Relaxed structures: In0.5Al0.5P/AlAs on AlAs(001)

Each layer is strained to the substrate's lattice, and an alloy is one quasirandom cell.

A superlattice of the two layers (Al36As24In12P24), relaxed in r2SCAN:
96
Lattice="8.0115 0 0 0 8.0115 0 0 0 34.0009" pbc="T T T"
Al 4.021 4.023 0.628
Al 7.993 4.023 0.638
Al 4.023 7.994 0.649
In 7.988 7.994 0.671
P 2.005 4.007 1.896
P 2.118 0.002 2.023
P 6.002 4.1 1.978
P 5.886 7.918 2.106
In 2.045 2.043 3.497
In 5.971 2.04 3.49
In 2.042 5.971 3.495
Al 5.973 5.972 3.46
P 7.896 6.004 4.831
P 0 2 4.96
P 4.13 5.89 4.953
P 4.01 2.11 5.083
Al 4.041 4.039 6.43
In 7.971 4.042 6.429
In 4.042 7.97 6.429
In 7.97 7.969 6.429
P 2.111 4.123 7.792
P 5.893 4.008 7.911
P 2.001 7.903 7.912
P 6.005 0 8.029
In 2.042 2.043 9.265
Al 5.974 2.038 9.272
Al 2.038 5.974 9.256
Al 5.975 5.976 9.264
P -0.001 5.885 10.507
P 7.903 2.12 10.624
P 4.008 6.004 10.633
P 4.121 2.006 10.749
Al 4.038 4.04 12.008
Al 7.977 4.042 11.992
Al 4.041 7.977 12.004
In 7.973 7.973 11.961
P 1.998 4.011 13.242
P 2.093 -0.001 13.321
P 6.01 4.128 13.369
P 5.914 7.895 13.448
In 2.018 2.026 14.814
In 5.993 2.024 14.815
In 2.018 5.99 14.823
Al 5.993 5.992 14.852
P 0 2.006 16.34
P 4.099 5.992 16.293
P 7.919 6.006 16.26
P 4.006 2.017 16.373
Al 4.022 4.022 17.638
Al 7.994 4.022 17.606
Al 4.022 7.995 17.611
Al 7.994 7.995 17.599
As 1.994 4.025 19.015
As 2 7.992 19.003
As 6.012 8.009 19.04
As 6.017 4.008 19.052
Al 2 2.001 20.412
Al 2 6.011 20.446
Al 6.012 2 20.451
Al 6.012 6.011 20.457
As 3.996 2.002 21.848
As 0.011 2.001 21.853
As 0.003 6.01 21.867
As 4.003 6.009 21.862
Al 0.004 0.003 23.273
Al 4.003 0.003 23.272
Al 0.004 4.003 23.274
Al 4.003 4.003 23.272
As 2.002 0 24.689
As 6.01 0.001 24.684
As 2.003 4.005 24.693
As 6.009 4.004 24.688
Al 2.001 2 26.104
Al 6.012 2 26.103
Al 2.001 6.011 26.105
Al 6.012 6.011 26.104
As 0.001 2.001 27.524
As 4.006 1.994 27.511
As 0.002 6.011 27.529
As 4.005 6.017 27.516
Al 0.003 0.003 28.948
Al 4.004 0.003 28.943
Al 0.004 4.003 28.942
Al 4.003 4.002 28.91
As 2.022 3.996 30.344
As 5.991 4.003 30.329
As 2.005 0.01 30.373
As 6.007 0.004 30.36
Al 2.023 2.016 31.798
Al 5.992 2.016 31.764
Al 2.022 5.997 31.759
Al 5.991 5.996 31.752
As 8.009 5.918 33.117
As 4.027 1.998 33.234
As 7.995 2.093 33.155
As 4.009 6.014 33.197
